Relaxed structures: I41md NbP(103) on I4/mcm CuAl2(211)

3 cells of NbP(103) on 2 of CuAl2(211), with [3-1-1] along [01-1]; the film is strained by +0.7% and −3.8% in the plane and +1.4% along its normal. The learned potential PET-MAD placed the film on the substrate, for up to three pairs of terminations. DFT then relaxed up to 6 Å on each side of the interface, with the rest of the substrate held and the rest of the film rigid, and the same atoms of each slab alone.

The interface (40 Al, 20 Cu, 30 Nb and 30 P atoms), relaxed in r2SCAN+rVV10:
120
Lattice="-1.3279 7.5546 0 -9.7322 0 0 0 0 35.84" pbc="T T F"
Cu -7.81 7.14 6.545
Cu -2.944 7.14 6.545
Al -8.919 3.017 6.917
Al -4.053 3.017 6.917
Al -8.95 0.107 6.998
Al -4.085 0.107 6.998
Al -6.763 5.007 7.106
Al -1.897 5.007 7.106
Al -6.51 1.858 7.322
Al -1.644 1.858 7.322
Cu -9.193 5.418 7.548
Cu -4.327 5.418 7.548
Cu -5.538 3.693 8.817
Cu -0.672 3.693 8.817
Al -8.019 7.131 9.04
Al -3.153 7.131 9.04
Al -9.188 1.485 9.341
Al -4.322 1.485 9.341
Al -7.991 4.081 9.459
Al -3.124 4.081 9.459
Al -10.506 6.038 9.713
Al -5.64 6.038 9.713
Cu -6.744 1.936 9.945
Cu -1.878 1.936 9.945
Cu -7.947 0.215 11.131
Cu -3.082 0.215 11.131
Al -5.523 3.683 11.345
Al -0.657 3.683 11.345
Al -8.037 5.612 11.638
Al -3.171 5.612 11.638
Al -5.53 0.647 11.744
Al -0.664 0.647 11.744
Al -8.036 2.575 12.028
Al -3.164 2.575 12.074
Cu -10.475 6.031 12.262
Cu -5.613 6.048 12.279
Cu -6.811 4.294 13.401
Cu -1.929 4.311 13.421
Al -7.911 0.186 13.633
Al -3.099 0.28 13.674
Al -0.671 2.169 13.944
Al -4.361 4.752 14.021
Al -5.516 2.164 14.053
Al -9.22 4.781 14.157
Al -2.088 6.634 14.386
Al -6.891 6.669 14.362
Cu -7.977 2.538 14.56
Cu -3.131 2.594 14.66
Cu -9.197 0.667 15.709
Al -6.757 4.285 15.915
Al -1.771 4.307 15.919
Al -6.895 1.045 16.226
Cu -4.359 1.024 16.193
Al -1.79 1.183 16.188
Al -4.509 6.382 16.279
Al -9.182 3.035 16.601
Al -4.26 3.732 16.601
Al -9.334 6.002 16.818
Cu -6.934 6.54 16.797
Cu -2.145 6.53 17.015
P -7.471 2.364 18.222
P -1.108 2.355 18.22
P -4.286 2.214 18.333
Nb -2.679 0.475 18.746
P -4.253 5.537 18.725
Nb -9.168 0.596 18.775
P -7.41 5.576 18.794
P -1.005 5.617 18.805
Nb -5.995 0.557 18.881
Nb -9.113 3.834 19.413
Nb -2.65 3.804 19.446
Nb -5.852 3.792 19.468
P -7.615 0.212 20.718
P -4.335 0.193 20.694
P -1.098 0.22 20.665
P -7.518 3.44 21.337
P -1.019 3.447 21.333
Nb -4.093 5.947 21.28
Nb -10.6 5.96 21.309
Nb -7.357 5.952 21.309
P -4.259 3.44 21.359
Nb -9.186 1.629 21.976
Nb -5.932 1.623 21.98
Nb -2.682 1.62 21.972
P -8.993 5.574 23.216
P -5.743 5.578 23.206
P -2.504 5.577 23.212
P -7.566 1.248 23.877
P -4.322 1.248 23.877
P -1.077 1.248 23.877
Nb -7.419 3.765 23.857
Nb -4.175 3.765 23.857
Nb -0.931 3.765 23.857
Nb -10.569 6.992 24.517
Nb -7.324 6.992 24.517
Nb -4.081 6.992 24.517
P -9.05 3.406 25.764
P -5.806 3.406 25.764
P -2.562 3.406 25.764
Nb -7.481 1.568 26.396
Nb -4.237 1.568 26.396
Nb -0.993 1.568 26.396
P -8.963 6.567 26.384
P -5.719 6.567 26.384
P -2.475 6.567 26.384
Nb -7.399 4.758 27.174
Nb -4.155 4.758 27.174
Nb -0.911 4.758 27.174
P -9.111 1.135 28.32
P -5.867 1.135 28.32
P -2.623 1.135 28.32
Nb -8.852 6.939 28.76
Nb -5.608 6.939 28.76
Nb -2.364 6.939 28.76
Nb -7.464 2.709 29.207
Nb -4.219 2.709 29.207
Nb -0.975 2.709 29.207
P -9.075 4.601 29.315
P -5.831 4.601 29.315
P -2.587 4.601 29.315

The strained slab of I41md NbP(103) alone (30 Nb and 30 P atoms), relaxed in r2SCAN+rVV10:
60
Lattice="-1.3279 7.5546 0 -9.7322 0 0 0 0 25.6" pbc="T T F"
P -7.509 2.216 7.214
P -4.265 2.216 7.213
P -1.021 2.216 7.213
P -10.72 5.624 7.816
P -7.476 5.624 7.816
P -4.232 5.624 7.816
Nb -9.158 0.542 7.987
Nb -5.914 0.542 7.987
Nb -2.67 0.542 7.987
Nb -9.106 3.793 8.428
Nb -5.862 3.793 8.428
Nb -2.618 3.793 8.428
P -7.564 0.166 9.82
P -4.32 0.166 9.82
P -1.076 0.166 9.82
P -7.493 3.407 10.352
P -4.249 3.407 10.352
P -1.005 3.407 10.352
Nb -10.571 5.898 10.361
Nb -7.327 5.898 10.361
Nb -4.083 5.898 10.361
Nb -9.155 1.602 11.03
Nb -5.911 1.602 11.03
Nb -2.667 1.602 11.03
P -8.965 5.524 12.271
P -5.721 5.524 12.271
P -2.477 5.524 12.271
P -7.542 1.207 12.924
P -4.298 1.207 12.924
P -1.054 1.207 12.924
Nb -7.395 3.724 12.904
Nb -4.151 3.724 12.904
Nb -0.907 3.724 12.904
Nb -10.545 6.95 13.564
Nb -7.301 6.95 13.564
Nb -4.057 6.95 13.564
P -9.027 3.365 14.811
P -5.783 3.365 14.811
P -2.538 3.365 14.811
Nb -7.458 1.526 15.443
Nb -4.213 1.526 15.443
Nb -0.969 1.526 15.443
P -8.939 6.525 15.431
P -5.695 6.525 15.431
P -2.451 6.525 15.431
Nb -7.376 4.716 16.221
Nb -4.132 4.716 16.221
Nb -0.887 4.716 16.221
P -9.088 1.094 17.367
P -5.844 1.094 17.367
P -2.6 1.094 17.367
Nb -8.828 6.897 17.807
Nb -5.584 6.897 17.807
Nb -2.34 6.897 17.807
Nb -7.44 2.668 18.254
Nb -4.196 2.668 18.254
Nb -0.952 2.668 18.254
P -9.051 4.559 18.362
P -5.807 4.559 18.362
P -2.563 4.559 18.362
